Relaxed structures from a DFT study of the intrinsic stacking fault on (111) in a random zinc-blende GaAs0.917Bi0.083 alloy

They can include metastable forms and reference structures, such as a clean host or a free molecule. Learned potentials proposed many of the starting structures, and made any amorphous part.

The alloy (As66Bi6Ga72), relaxed in r2SCAN:
144
Lattice="12.1411 -7.0097 0 0 14.0193 0 0 -2.3366 19.8587" pbc="T T T"
Ga 2 1.158 0.209
Ga 10.136 -5.813 0.406
Ga 8.088 -2.365 0.421
Ga 12.076 -2.317 0.431
Ga 6.099 0.981 0.441
Ga 10.119 1.167 0.42
Ga 3.901 4.793 0.436
Ga 1.997 8.19 0.412
Ga 6.075 8.178 0.409
Ga 4.035 11.63 0.429
Ga 0.037 11.685 0.404
Ga 8.262 4.762 0.49
As 10.08 -5.834 2.885
As 4.073 -2.387 2.892
As 8.08 -2.333 2.897
As 12.08 -2.277 2.891
As 6.151 1.122 2.884
Bi 1.994 1.159 2.859
As 10.119 1.168 2.887
As 12.132 4.64 2.887
As 8.156 4.695 2.929
As 4.05 4.776 2.882
As 2.02 8.172 2.881
As 6.079 8.181 2.874
Ga 4.207 2.434 3.563
Ga 8.074 -4.667 3.704
Ga 10.077 -1.141 3.73
Ga 8.13 2.346 3.703
Ga 12.135 2.313 3.699
Ga 1.978 5.845 3.72
Ga 6.122 5.864 3.683
Ga 4.058 9.32 3.683
Ga 11.984 -4.562 3.766
Ga 2.037 -1.346 3.778
Ga 6.061 -1.192 3.756
Ga 10.152 5.861 3.752
As 6.131 5.866 6.149
As 4.057 9.343 6.135
As 8.1 -4.676 6.181
As 12.058 -4.638 6.215
As 2 -1.256 6.233
As 6.089 -1.233 6.22
As 10.099 -1.163 6.201
Bi 4.06 2.334 6.215
As 8.128 2.333 6.176
As 12.131 2.329 6.172
As 10.133 5.847 6.207
As 1.959 5.882 6.17
Ga 4.054 6.997 6.836
Ga 6.086 -3.559 7.013
Ga 0.002 0.02 6.988
Ga 8.087 0.001 7.018
Ga 12.102 0.03 7.024
Ga 10.127 3.499 6.987
Ga 8.121 7.037 7.016
Ga 2.021 10.436 7.006
Ga 10.068 -3.484 7.051
Ga 4.044 -0.189 7.088
Ga 1.872 3.598 7.059
Ga 6.221 3.592 7.088
As 12.133 -6.982 9.437
As 10.095 3.501 9.448
As 6.104 -3.486 9.485
As 10.111 -3.488 9.515
As 4.043 -0.042 9.544
As 8.097 -0.001 9.481
As 12.082 0.007 9.503
As 1.967 3.492 9.514
As 6.131 3.488 9.537
Bi 4.051 7.018 9.491
As 8.155 7.015 9.498
As 2.012 10.513 9.457
Ga 12.127 4.694 10.132
Ga 10.146 -5.824 10.325
Ga 4.049 -2.393 10.326
Ga 8.1 -2.315 10.322
Ga 6.096 1.147 10.303
Ga 1.99 1.156 10.285
Ga 10.086 1.183 10.316
Ga 12.12 -2.318 10.365
Ga 4.045 4.51 10.364
Ga 8.12 4.689 10.358
Ga 1.868 8.251 10.396
Ga 6.233 8.254 10.391
As 10.103 -5.787 12.817
As 4.1 -2.395 12.79
As 8.094 -2.34 12.803
As 12.13 -2.313 12.841
As 10.089 1.135 12.801
As 2.013 1.229 12.76
As 6.084 1.17 12.78
As 4.041 4.645 12.829
As 8.06 4.686 12.83
Bi 0.003 11.687 12.808
As 2.024 8.143 12.86
As 6.112 8.178 12.855
Ga 4.027 -0.017 13.45
Ga 8.09 -0.028 13.619
Ga 2.018 3.531 13.648
Ga 6.055 3.508 13.63
Ga 4.071 6.984 13.62
Ga 12.14 -6.831 13.703
Ga 6.114 -3.514 13.659
Ga 10.106 -3.472 13.652
Ga 12.122 0.012 13.682
Ga 9.969 3.416 13.698
Ga 8.123 7.013 13.683
Ga 2.168 10.428 13.729
As 6.118 -3.562 16.136
As 10.115 -3.498 16.137
Bi 4.013 -0.015 16.111
As 8.173 -0.019 16.097
As 1.986 3.573 16.128
As 6.101 3.578 16.103
As 4.057 7.006 16.117
As 12.092 -6.969 16.171
As 12.136 0.009 16.159
As 10.088 3.482 16.156
As 8.111 7.003 16.159
As 2.032 10.458 16.188
Ga 6.23 1.256 16.833
Ga 12.122 4.666 16.912
Ga 10.086 -5.819 16.987
Ga 4.09 -2.524 17.022
Ga 8.1 -2.343 16.966
Ga 12.111 -2.307 16.972
Ga 10.139 1.168 16.991
Ga 1.874 1.302 17.023
Ga 4.042 4.681 16.95
Ga 8.113 4.689 16.988
Ga 2.028 8.136 16.977
Ga 6.086 8.14 16.966
As 8.135 -2.391 19.432
As 12.129 -2.332 19.445
As 4.021 4.737 19.421
As 12.108 4.656 19.372
As 2.026 8.162 19.447
As 6.068 8.168 19.442
As 10.1 -5.834 19.453
As 4.051 -2.424 19.455
As 1.942 1.219 19.459
Bi 6.091 1.177 19.478
As 10.171 1.166 19.46
As 8.123 4.712 19.458

The alloy (As66Bi6Ga72), relaxed in r2SCAN:
144
Lattice="12.1411 -7.0097 0 0 14.0193 0 2.0235 1.1683 19.8587" pbc="T T T"
Ga 2.008 1.163 0.213
Ga 8.095 -2.372 0.427
Ga 12.076 -2.325 0.428
Ga 6.09 0.975 0.434
Ga 10.12 1.174 0.403
Ga 12.175 4.674 0.409
Ga 3.888 4.792 0.438
Ga 1.999 8.193 0.409
Ga 6.076 8.177 0.409
Ga 10.136 8.207 0.413
Ga 4.039 11.636 0.436
Ga 8.27 4.764 0.485
As 8.08 -2.338 2.9
As 12.078 -2.284 2.888
As 6.145 1.116 2.88
Bi 1.996 1.158 2.862
As 10.119 1.168 2.875
As 12.125 4.634 2.89
As 8.159 4.692 2.927
As 4.043 4.771 2.884
As 2.019 8.168 2.88
As 6.077 8.176 2.875
As 10.075 8.183 2.892
As 4.072 11.632 2.895
Ga 4.207 2.432 3.57
Ga 10.077 -1.14 3.722
Ga 8.128 2.342 3.695
Ga 12.135 2.309 3.7
Ga 1.974 5.841 3.723
Ga 6.121 5.857 3.68
Ga 4.057 9.318 3.679
Ga 8.07 9.351 3.711
Ga 11.982 -4.566 3.765
Ga 6.061 -1.194 3.756
Ga 10.152 5.86 3.76
Ga 2.033 12.67 3.772
As 6.134 5.864 6.149
As 4.061 9.349 6.13
As 12.055 -4.636 6.213
As 6.091 -1.228 6.221
As 10.102 -1.157 6.194
Bi 4.064 2.341 6.222
As 8.13 2.335 6.169
As 12.138 2.331 6.174
As 1.961 5.881 6.176
As 10.138 5.852 6.216
As 8.096 9.352 6.187
As 1.998 12.765 6.226
Ga 4.057 7.002 6.827
Ga 10.068 -3.477 7.048
Ga 8.09 0.004 7.014
Ga 12.103 0.032 7.026
Ga 10.13 3.497 6.98
Ga 8.12 7.042 7.014
Ga 12.15 7.037 6.995
Ga 2.03 10.44 7.009
Ga 6.081 10.468 7.023
Ga 4.038 -0.189 7.074
Ga 1.867 3.591 7.062
Ga 6.228 3.59 7.101
As 10.098 3.493 9.439
As 12.146 7.043 9.446
As 10.109 -3.484 9.512
As 4.033 -0.049 9.529
As 8.097 -0.006 9.477
As 12.08 0.006 9.506
As 1.956 3.474 9.519
Bi 4.049 7.026 9.478
As 8.154 7.021 9.492
As 2.023 10.518 9.463
As 6.093 10.543 9.5
As 6.131 3.476 9.551
Ga 12.13 4.693 10.112
Ga 8.098 -2.316 10.326
Ga 2.01 1.143 10.328
Ga 6.079 1.113 10.292
Ga 10.08 1.177 10.321
Ga 4.027 4.517 10.33
Ga 8.134 4.694 10.347
Ga 10.15 8.199 10.312
Ga 12.12 -2.32 10.369
Ga 1.865 8.255 10.393
Ga 6.229 8.259 10.389
Ga 4.047 11.649 10.363
As 8.093 -2.337 12.808
As 12.133 -2.317 12.845
As 6.061 1.121 12.764
As 10.08 1.125 12.81
As 2.046 1.212 12.822
As 4.014 4.659 12.784
As 8.075 4.689 12.811
Bi 12.153 4.678 12.78
As 10.112 8.24 12.798
As 4.098 11.655 12.843
As 2.017 8.152 12.857
As 6.104 8.192 12.851
Ga 6.035 3.479 13.461
Ga 4.044 -0.017 13.649
Ga 8.073 -0.029 13.636
Ga 4.063 6.99 13.603
Ga 10.106 -3.47 13.651
Ga 12.122 0.009 13.683
Ga 9.994 3.415 13.682
Ga 2.021 3.53 13.663
Ga 8.126 7.034 13.651
Ga 12.138 7.18 13.689
Ga 2.165 10.436 13.733
Ga 6.112 10.517 13.677
As 10.117 -3.5 16.137
As 8.127 -0.063 16.12
As 4.023 -0.047 16.138
As 1.97 3.517 16.146
Bi 6.052 3.488 16.118
As 10.179 3.472 16.137
As 12.135 7.037 16.148
As 4.022 7.069 16.099
As 8.139 7.088 16.119
As 12.135 0.006 16.159
As 2.054 10.507 16.189
As 6.082 10.519 16.154
Ga 12.175 4.688 16.941
Ga 8.253 4.77 16.864
Ga 8.11 -2.367 16.98
Ga 12.107 -2.328 16.968
Ga 6.093 0.972 16.996
Ga 10.108 1.148 16.983
Ga 2.013 1.168 16.951
Ga 3.895 4.794 16.993
Ga 2.01 8.19 16.981
Ga 6.068 8.182 16.952
Ga 10.146 8.215 16.989
Ga 4.058 11.663 16.99
As 12.126 -2.336 19.442
As 6.067 1.076 19.436
As 10.155 1.106 19.443
As 1.997 1.154 19.399
As 3.961 4.723 19.438
As 12.198 4.679 19.427
As 2.016 8.175 19.449
As 6.044 8.239 19.422
As 8.095 -2.344 19.452
Bi 8.111 4.688 19.502
As 10.15 8.222 19.458
As 4.054 11.678 19.457

The alloy (As66Bi6Ga72), relaxed in r2SCAN:
144
Lattice="12.1411 -7.0097 0 0 14.0193 0 -2.0235 1.1683 19.8588" pbc="T T T"
Ga 2.003 1.16 0.215
Ga 10.129 -5.812 0.414
Ga 8.098 -2.365 0.424
Ga 12.075 -2.324 0.438
Ga 6.098 0.983 0.432
Ga 10.115 1.17 0.414
Ga 3.896 4.782 0.439
Ga 1.998 8.196 0.402
Ga 6.082 8.173 0.405
Ga 4.031 11.632 0.425
Ga 0.036 11.684 0.408
Ga 8.26 4.766 0.491
As 8.087 -2.338 2.898
As 6.154 1.119 2.877
Bi 2 1.156 2.864
As 10.122 1.165 2.883
As -0.06 4.726 2.897
As 8.158 4.691 2.929
As 4.051 4.767 2.884
As 2.022 8.169 2.876
As 6.082 8.175 2.872
As 10.078 8.183 2.892
As -0.008 11.646 2.888
As 4.073 11.63 2.887
Ga 4.211 2.43 3.569
Ga 6.065 -1.195 3.745
Ga 10.078 -1.141 3.732
Ga 8.132 2.341 3.698
Ga 1.979 5.841 3.721
Ga 6.123 5.859 3.685
Ga -0.003 9.322 3.697
Ga 4.06 9.318 3.677
Ga 8.071 9.349 3.709
Ga -0.155 2.443 3.77
Ga 10.152 5.858 3.753
Ga 2.038 12.67 3.777
As 4.055 9.349 6.13
As 6.091 -1.23 6.211
As 10.095 -1.159 6.203
Bi 4.057 2.34 6.22
As 8.129 2.333 6.17
As -0.086 2.375 6.22
As 10.13 5.85 6.208
As 1.956 5.882 6.174
As 6.129 5.866 6.153
As -0.008 9.347 6.171
As 8.089 9.346 6.185
As 1.998 12.768 6.231
Ga 4.051 7.003 6.832
Ga 10.059 -3.484 7.045
Ga -0.001 0.024 6.989
Ga 8.082 0.005 7.021
Ga 10.125 3.499 6.984
Ga -0.042 7.048 7.018
Ga 8.119 7.038 7.018
Ga 2.025 10.443 7.01
Ga 6.077 10.468 7.02
Ga 4.047 -0.19 7.072
Ga 1.869 3.596 7.075
Ga 6.226 3.587 7.089
As -0.006 0.025 9.437
As 10.094 3.497 9.445
As 6.095 -3.475 9.496
As 10.098 -3.493 9.506
As 4.052 -0.051 9.525
As 8.09 0 9.489
As 1.969 3.478 9.534
As 6.142 3.473 9.537
As -0.065 7.028 9.493
Bi 4.052 7.025 9.483
As 8.158 7.014 9.501
As 2.022 10.521 9.466
Ga -0.016 11.699 10.124
Ga 10.15 -5.824 10.33
Ga 8.096 -2.312 10.329
Ga 2.01 1.119 10.288
Ga 6.082 1.132 10.32
Ga 10.077 1.183 10.324
Ga 4.066 4.514 10.343
Ga -0.04 4.701 10.331
Ga 8.123 4.686 10.36
Ga 1.866 8.255 10.39
Ga 6.236 8.261 10.383
Ga 4.049 11.647 10.36
As 10.11 -5.787 12.825
As 4.1 -2.366 12.838
As 8.09 -2.328 12.812
As 6.066 1.149 12.807
As 10.073 1.139 12.815
As 2.046 1.176 12.762
As -0.036 4.712 12.792
As 4.074 4.654 12.8
As 8.065 4.68 12.832
As 6.12 8.195 12.843
Bi 0.001 11.683 12.796
As 2.02 8.153 12.853
Ga 2.01 3.521 13.46
Ga 4.047 -0.016 13.636
Ga 6.071 3.479 13.631
Ga 4.078 7.004 13.586
Ga 6.113 -3.503 13.675
Ga 10.101 -3.465 13.651
Ga 8.073 -0.021 13.652
Ga 0.009 0.168 13.703
Ga 9.977 3.423 13.715
Ga -0.026 7.028 13.667
Ga 8.118 7.01 13.668
Ga 2.165 10.438 13.733
As 10.063 -3.491 16.139
As 4.08 -0.062 16.122
As 8.089 -0.002 16.137
Bi 1.993 3.497 16.117
As 6.154 3.483 16.104
As 8.1 7.001 16.138
As -0.041 7.079 16.143
As 4.084 7.087 16.074
As 6.081 -3.504 16.153
As 10.097 3.492 16.178
As 2.052 10.505 16.189
As -0.018 14.008 16.17
Ga 4.212 4.77 16.824
Ga -0.008 11.661 16.943
Ga 8.066 -2.326 16.973
Ga 2.057 0.987 17.015
Ga 6.069 1.154 16.958
Ga 10.08 1.184 16.995
Ga 8.117 4.682 16.988
Ga -0.163 4.795 17.008
Ga 2.027 8.17 16.969
Ga 6.102 8.195 16.961
Ga 10.097 8.184 16.957
Ga 4.074 11.654 16.994
As 8.08 -2.334 19.445
As 2.024 1.081 19.449
As 6.11 1.111 19.427
As -0.089 4.721 19.45
As 2 8.231 19.433
As 6.103 8.215 19.44
As 10.081 8.165 19.403
As -0.002 11.676 19.425
As 10.103 1.166 19.459
Bi 4.067 4.687 19.471
As 8.144 4.679 19.458
As 4.052 11.677 19.461

The alloy (As66Bi6Ga72), relaxed in r2SCAN:
144
Lattice="12.1411 -7.0097 0 0 14.0193 0 2.0235 1.1683 19.8595" pbc="T T T"
Ga 2.016 1.167 0.188
Ga 8.104 -2.372 0.426
Ga 12.094 -2.321 0.414
Ga 10.12 1.171 0.411
Ga 12.167 4.666 0.432
Ga 2.007 8.2 0.418
Ga 6.076 8.18 0.417
Ga 10.124 8.209 0.443
Ga 4.047 11.647 0.421
Ga 6.104 0.979 0.47
Ga 3.904 4.802 0.462
Ga 8.25 4.753 0.452
Bi 2 1.159 2.845
As 8.087 -2.34 2.901
As 12.088 -2.285 2.879
As 6.156 1.122 2.905
As 10.125 1.168 2.883
As 12.126 4.627 2.907
As 8.147 4.686 2.902
As 4.053 4.777 2.9
As 2.022 8.174 2.889
As 6.079 8.182 2.882
As 10.069 8.187 2.913
As 4.075 11.64 2.886
Ga 4.206 2.434 3.572
Ga 10.085 -1.144 3.721
Ga 8.136 2.346 3.704
Ga 12.136 2.306 3.717
Ga 1.977 5.843 3.724
Ga 6.127 5.862 3.687
Ga 4.059 9.327 3.681
Ga 8.067 9.355 3.727
Ga 11.989 -4.565 3.764
Ga 6.067 -1.197 3.756
Ga 10.139 5.852 3.75
Ga 2.036 12.674 3.773
As 4.057 9.354 6.133
As 12.056 -4.639 6.214
As 6.092 -1.231 6.219
As 10.104 -1.164 6.194
Bi 4.057 2.339 6.222
As 8.129 2.334 6.175
As 12.132 2.329 6.191
As 10.122 5.844 6.209
As 1.959 5.878 6.175
As 6.129 5.865 6.153
As 8.09 9.348 6.201
As 1.996 12.766 6.229
Ga 4.053 7.006 6.83
Ga 8.094 0 7.012
Ga 12.104 0.026 7.029
Ga 10.122 3.497 6.996
Ga 8.114 7.037 7.024
Ga 12.137 7.029 6.984
Ga 2.027 10.442 7.016
Ga 6.077 10.47 7.031
Ga 10.067 -3.482 7.05
Ga 4.043 -0.189 7.074
Ga 1.866 3.592 7.07
Ga 6.225 3.59 7.097
As 12.131 7.036 9.434
As 10.113 -3.489 9.515
As 4.049 -0.038 9.527
As 8.11 -0.004 9.476
As 12.09 -0.003 9.506
As 1.969 3.474 9.527
As 6.135 3.482 9.547
As 10.089 3.496 9.457
Bi 4.051 7.036 9.481
As 8.144 7.017 9.504
As 2.026 10.523 9.473
As 6.095 10.555 9.506
Ga 12.124 4.69 10.115
Ga 8.107 -2.312 10.325
Ga 2.002 1.126 10.292
Ga 6.101 1.128 10.289
Ga 10.099 1.172 10.316
Ga 4.044 4.527 10.329
Ga 10.137 8.193 10.313
Ga 12.125 -2.33 10.365
Ga 8.117 4.694 10.37
Ga 1.865 8.254 10.394
Ga 6.225 8.274 10.387
Ga 4.049 11.667 10.359
As 6.094 1.144 12.748
As 8.099 -2.336 12.796
As 12.128 -2.34 12.827
As 10.1 1.119 12.79
As 2.03 1.19 12.758
As 4.038 4.668 12.77
As 8.061 4.684 12.832
Bi 12.14 4.665 12.773
As 2.017 8.149 12.846
As 6.09 8.211 12.834
As 10.095 8.231 12.788
As 4.096 11.678 12.825
Ga 4.071 2.338 13.473
Ga 12.14 -4.68 13.629
Ga 6.108 -1.172 13.628
Ga 10.099 -1.192 13.642
Ga 8.099 2.314 13.603
Ga 2.024 5.814 13.622
Ga 6.031 5.86 13.588
Ga 12.119 2.174 13.719
Ga 9.996 5.948 13.676
Ga 4.041 9.35 13.652
Ga 8.095 9.379 13.658
Ga 2.162 12.931 13.678
As 12.083 -4.678 16.113
As 6.109 -1.224 16.114
As 10.121 -1.18 16.127
Bi 4.049 2.327 16.139
As 8.158 2.309 16.074
As 1.99 5.888 16.11
As 6.067 5.913 16.064
As 10.107 5.872 16.13
As 4.037 9.357 16.135
As 8.102 9.355 16.137
As 2.021 12.813 16.142
As 12.13 2.312 16.175
Ga 8.071 4.67 16.795
Ga 12.122 4.657 16.932
Ga 6.076 8.219 16.941
Ga 8.119 -2.357 16.969
Ga 12.143 -2.344 16.955
Ga 1.851 1.075 17.002
Ga 6.247 1.064 16.98
Ga 10.138 1.141 16.972
Ga 4.043 4.869 16.977
Ga 2.017 8.197 16.974
Ga 10.09 8.185 16.981
Ga 4.06 11.688 16.978
As 12.139 -2.341 19.441
As 6.102 1.096 19.433
As 10.156 1.107 19.448
As 3.996 4.74 19.435
As 12.195 4.672 19.43
As 6.049 8.246 19.427
As 14.11 8.153 19.446
As 8.102 -2.343 19.453
Bi 8.082 4.664 19.461
As 2.024 8.186 19.453
As 10.146 8.223 19.461
As 4.052 11.686 19.458

The alloy (As66Bi6Ga72), relaxed in r2SCAN:
144
Lattice="12.1411 -7.0097 0 0 14.0193 0 -2.0235 1.1683 19.8594" pbc="T T T"
Ga 1.991 1.172 0.25
Ga 10.134 -5.818 0.423
Ga 8.111 -2.384 0.448
Ga 6.095 0.979 0.405
Ga 10.13 1.165 0.444
Ga -0.039 4.673 0.401
Ga 2.002 8.197 0.411
Ga 6.082 8.176 0.413
Ga 4.026 11.641 0.413
Ga 0.031 11.683 0.412
Ga 3.895 4.789 0.458
Ga 8.257 4.766 0.476
As 8.089 -2.347 2.915
As 6.152 1.12 2.859
Bi 1.99 1.163 2.89
As 10.13 1.167 2.905
As -0.048 4.718 2.871
As 8.15 4.691 2.918
As 4.043 4.772 2.898
As 2.021 8.173 2.884
As 6.081 8.179 2.879
As 10.074 8.182 2.901
As -0.013 11.642 2.895
As 4.07 11.636 2.879
Ga 4.215 2.43 3.569
Ga 6.063 -1.192 3.742
Ga 10.092 -1.151 3.722
Ga 8.128 2.342 3.694
Ga 1.974 5.843 3.726
Ga 6.121 5.86 3.685
Ga 0.002 9.323 3.718
Ga 4.059 9.325 3.677
Ga 8.071 9.344 3.727
Ga -0.163 2.448 3.779
Ga 10.146 5.854 3.754
Ga 2.036 12.669 3.778
As 4.06 9.353 6.129
As 8.095 -4.675 6.202
As 6.094 -1.228 6.209
As 10.111 -1.169 6.195
Bi 4.067 2.338 6.221
As 8.13 2.333 6.168
As -0.086 2.373 6.226
As 10.128 5.844 6.21
As 1.96 5.88 6.177
As 6.131 5.864 6.153
As -0.001 9.34 6.191
As 2.001 12.765 6.233
Ga 4.054 7.006 6.828
Ga -0.002 0.019 6.986
Ga 8.098 -0.001 7.002
Ga 10.126 3.495 6.988
Ga -0.036 7.037 7.034
Ga 8.117 7.035 7.025
Ga 2.031 10.444 7.02
Ga 6.079 10.472 7.023
Ga 10.066 -3.485 7.061
Ga 4.047 -0.189 7.076
Ga 1.873 3.592 7.071
Ga 6.229 3.591 7.097
As -0.018 0.026 9.434
As 10.086 3.494 9.45
As 6.09 -3.464 9.501
As 10.103 -3.493 9.524
As 4.049 -0.036 9.531
As 8.11 -0.006 9.466
As 1.969 3.476 9.53
As 6.131 3.483 9.546
As -0.06 7.008 9.513
Bi 4.042 7.037 9.477
As 8.14 7.017 9.507
As 2.02 10.529 9.475
Ga -0.024 11.702 10.12
Ga 10.134 -5.831 10.326
Ga 8.1 -2.309 10.323
Ga 1.994 1.125 10.286
Ga 6.109 1.128 10.284
Ga 10.089 1.176 10.323
Ga 4.046 4.532 10.337
Ga -0.023 4.675 10.363
Ga 8.117 4.689 10.36
Ga 1.86 8.261 10.389
Ga 6.217 8.272 10.381
Ga 4.048 11.669 10.361
As 6.112 1.145 12.743
As 2.023 1.185 12.748
As 10.096 -5.797 12.806
As 4.1 -2.341 12.829
As 8.095 -2.329 12.793
As 10.088 1.13 12.802
As -0.021 4.666 12.823
As 4.05 4.672 12.78
As 8.069 4.676 12.821
As 2.018 8.16 12.835
As 6.091 8.208 12.829
Bi -0.005 11.68 12.781
Ga 4.074 2.32 13.431
Ga 8.091 -4.635 13.645
Ga 6.107 -1.165 13.634
Ga 10.094 -1.184 13.638
Ga 0.002 2.328 13.647
Ga 8.094 2.332 13.643
Ga 2.016 5.824 13.59
Ga 6.064 5.858 13.592
Ga 2.164 -1.09 13.681
Ga 9.982 5.934 13.698
Ga -0.024 9.185 13.716
Ga 4.046 9.348 13.655
As 8.093 -4.654 16.116
As 6.105 -1.211 16.123
As 10.11 -1.164 16.121
As -0.048 2.327 16.137
Bi 4.065 2.311 16.083
As 8.146 2.336 16.134
As 1.979 5.909 16.063
As 6.12 5.911 16.072
As 4.047 9.354 16.141
As 2.023 12.811 16.147
As 10.086 5.851 16.155
As -0.016 9.325 16.169
Ga 4.049 4.865 16.813
Ga -0.001 4.692 16.928
Ga 10.066 8.177 16.948
Ga -0.022 11.668 16.932
Ga 8.115 -2.353 16.961
Ga 4.065 -2.334 16.983
Ga 1.896 1.078 17.004
Ga 6.232 1.072 17.015
Ga 10.132 1.155 16.985
Ga 8.08 4.673 16.975
Ga 2.015 8.206 16.961
Ga 6.089 8.213 16.951
As 8.091 -2.345 19.444
As -0.048 4.707 19.405
As 2.002 8.238 19.44
As 6.106 8.221 19.442
As 10.083 8.163 19.41
As -0.006 11.676 19.426
As 4.054 -2.34 19.463
As 1.991 1.098 19.452
As 6.142 1.089 19.476
As 10.112 1.165 19.461
Bi 4.05 4.696 19.468
As 8.141 4.666 19.459

The alloy (As66Bi6Ga72), relaxed in r2SCAN:
144
Lattice="12.1411 -7.0097 0 0 14.0193 0 0 -2.3366 19.8591" pbc="T T T"
Ga 2.001 1.144 0.234
Ga 10.132 -5.818 0.41
Ga 4.04 -2.36 0.401
Ga 8.094 -2.361 0.428
Ga 12.08 -2.323 0.426
Ga 10.12 1.163 0.421
Ga 3.896 4.792 0.407
Ga 1.989 8.212 0.437
Ga 6.081 8.193 0.43
Ga 0.031 11.691 0.414
Ga 6.098 0.974 0.461
Ga 8.258 4.757 0.485
As 10.075 -5.837 2.892
As 4.072 -2.372 2.872
As 8.083 -2.336 2.902
As 12.084 -2.283 2.887
Bi 1.996 1.147 2.878
As 6.149 1.112 2.899
As 10.123 1.165 2.89
As 12.128 4.637 2.897
As 8.151 4.689 2.924
As 4.05 4.773 2.862
As 2.013 8.179 2.901
As 6.083 8.188 2.89
Ga 4.207 2.437 3.563
Ga 8.076 -4.664 3.721
Ga 10.082 -1.144 3.729
Ga 8.131 2.342 3.702
Ga 12.13 2.316 3.718
Ga 1.981 5.841 3.717
Ga 6.119 5.861 3.679
Ga 4.058 9.337 3.675
Ga 11.984 -4.565 3.765
Ga 2.036 -1.355 3.787
Ga 6.062 -1.199 3.762
Ga 10.146 5.858 3.755
As 6.128 5.868 6.146
As 4.057 9.363 6.128
As 8.095 -4.666 6.197
As 12.057 -4.635 6.215
As 1.999 -1.254 6.24
As 6.092 -1.23 6.224
As 10.104 -1.162 6.199
Bi 4.061 2.345 6.216
As 8.13 2.337 6.175
As 12.132 2.336 6.191
As 10.126 5.849 6.211
As 1.964 5.881 6.169
Ga 4.054 7.014 6.819
Ga 12.138 -6.987 6.986
Ga 6.079 -3.55 7.034
Ga 8.093 0.003 7.013
Ga 12.106 0.028 7.023
Ga 10.123 3.5 6.998
Ga 8.114 7.041 7.016
Ga 2.025 10.442 7.025
Ga 10.071 -3.482 7.055
Ga 4.045 -0.184 7.078
Ga 1.87 3.595 7.07
Ga 6.225 3.593 7.094
As 12.126 -6.989 9.434
As 6.093 -3.474 9.512
As 10.114 -3.498 9.518
As 4.051 -0.039 9.532
As 8.108 -0.01 9.475
As 12.088 -0.009 9.502
As 1.971 3.472 9.529
As 6.133 3.479 9.544
As 10.087 3.492 9.46
Bi 4.048 7.037 9.469
As 8.141 7.015 9.498
As 2.018 10.516 9.48
Ga 12.12 4.689 10.129
Ga 10.136 -5.835 10.319
Ga 8.11 -2.319 10.318
Ga 1.997 1.12 10.287
Ga 6.106 1.128 10.297
Ga 10.096 1.167 10.314
Ga 4.048 4.535 10.323
Ga 4.043 -2.357 10.357
Ga 12.125 -2.334 10.367
Ga 8.112 4.695 10.359
Ga 1.863 8.245 10.393
Ga 6.222 8.261 10.393
As 2.022 1.188 12.748
As 10.095 -5.797 12.797
As 4.088 -2.346 12.821
As 8.109 -2.341 12.784
As 12.13 -2.338 12.831
As 10.099 1.12 12.788
As 6.104 1.154 12.757
As 4.047 4.684 12.766
As 8.059 4.691 12.821
Bi 12.136 4.673 12.792
As 2.022 8.143 12.842
As 6.093 8.194 12.844
Ga 4.058 2.348 13.433
Ga 12.137 -4.679 13.633
Ga 6.112 -1.184 13.594
Ga 10.1 -1.188 13.646
Ga 8.117 2.343 13.609
Ga 2.029 5.811 13.629
Ga 6.045 5.845 13.629
Ga 4.046 9.341 13.646
Ga 8.094 -4.643 13.652
Ga 2.163 -1.082 13.696
Ga 12.123 2.168 13.705
Ga 9.977 5.94 13.698
As 8.101 -4.672 16.128
As 12.083 -4.674 16.119
As 6.122 -1.245 16.066
As 10.123 -1.171 16.134
Bi 4.045 2.343 16.085
As 8.185 2.352 16.085
As 2.001 5.88 16.12
As 6.088 5.889 16.125
As 4.047 9.339 16.125
As 2.019 -1.193 16.167
As 12.138 2.3 16.155
As 10.079 5.863 16.156
Ga 6.251 1.067 16.823
Ga 4.079 -2.347 16.941
Ga 12.101 4.643 16.899
Ga 10.087 -5.835 16.978
Ga 8.126 -2.366 16.954
Ga 1.874 1.115 17.009
Ga 10.143 1.153 16.982
Ga 0.003 4.672 16.961
Ga 8.08 4.673 16.975
Ga 4.045 4.849 17.005
Ga 2.022 8.193 16.97
Ga 6.085 8.207 16.956
As 4.055 -2.389 19.409
As 8.135 -2.391 19.436
As 12.139 -2.332 19.448
As 12.103 4.654 19.377
As 6.074 8.181 19.444
As 10.101 -5.839 19.455
As 1.935 1.19 19.459
Bi 6.092 1.155 19.476
As 10.171 1.163 19.462
As 8.114 4.709 19.459
As 4.018 4.774 19.468
As 2.024 8.182 19.451
